Relaxed crystal structures

Ti6CN3 (P21/m), relaxed in r2SCAN:
{"group": "P2_1/m", "cell": {"a": 8.859, "b": 2.979, "c": 9.368, "beta": 115.7}, "sites": [["Ti", "2e", 0.049, 0.25, 0.4064], ["Ti", "2e", 0.246, 0.25, 0.7584], ["Ti", "2e", 0.408, 0.25, 0.5716], ["Ti", "2e", 0.4338, 0.25, 0.1081], ["Ti", "2e", 0.764, 0.25, 0.7353], ["Ti", "2e", 0.8938, 0.25, 0.0689], ["C", "2e", 0.797, 0.25, 0.4272], ["N", "2e", 0.0175, 0.25, 0.7701], ["N", "2e", 0.415, 0.25, 0.3409], ["N", "2e", 0.6555, 0.25, 0.0684]]}

Ti7CuC6N2 (Fm-3m), relaxed in r2SCAN:
{"group": "Fm-3m", "cell": {"a": 8.594}, "sites": [["Cu", "4a", 0, 0, 0], ["Ti", "4b", 0.5, 0.5, 0.5], ["Ti", "24d", 0, 0.25, 0.25], ["C", "24e", 0.2531, 0, 0], ["N", "8c", 0.25, 0.25, 0.25]]}

TiWC2 (P63/mmc), relaxed in r2SCAN:
{"group": "P6_3/mmc", "cell": {"a": 2.992, "c": 10.872}, "sites": [["Ti", "2a", 0, 0, 0], ["W", "2b", 0, 0, 0.25], ["C", "4f", "1/3", "2/3", 0.1247]]}

Ti2CrC3 (P63/mmc), relaxed in r2SCAN:
{"group": "P6_3/mmc", "cell": {"a": 2.989, "c": 14.621}, "sites": [["Ti", "4f", "1/3", "2/3", 0.5868], ["Cr", "2b", 0, 0, 0.25], ["C", "2a", 0, 0, 0], ["C", "4f", "1/3", "2/3", 0.1742]]}

TiMoC2 (P63/mmc), relaxed in r2SCAN:
{"group": "P6_3/mmc", "cell": {"a": 2.999, "c": 20.84}, "sites": [["Ti", "4f", "1/3", "2/3", 0.5608], ["Mo", "4e", 0, 0, 0.1829], ["C", "2a", 0, 0, 0], ["C", "2c", "1/3", "2/3", 0.25], ["C", "4f", "1/3", "2/3", 0.1219]]}

TiWC2 (R3m), relaxed in r2SCAN:
{"group": "R3m", "cell": {"a": 3.003, "c": 46.783}, "sites": [["Ti", "3a", 0, 0, 0.3605], ["Ti", "3a", 0, 0, 0.0815], ["Ti", "3a", 0, 0, 0.1913], ["W", "3a", 0, 0, 0.8027], ["W", "3a", 0, 0, 0.5794], ["W", "3a", 0, 0, 0.6394], ["C", "3a", 0, 0, 0.0001], ["C", "3a", 0, 0, 0.721], ["C", "3a", 0, 0, 0.4418], ["C", "3a", 0, 0, 0.4974], ["C", "3a", 0, 0, 0.8851], ["C", "3a", 0, 0, 0.9427]]}
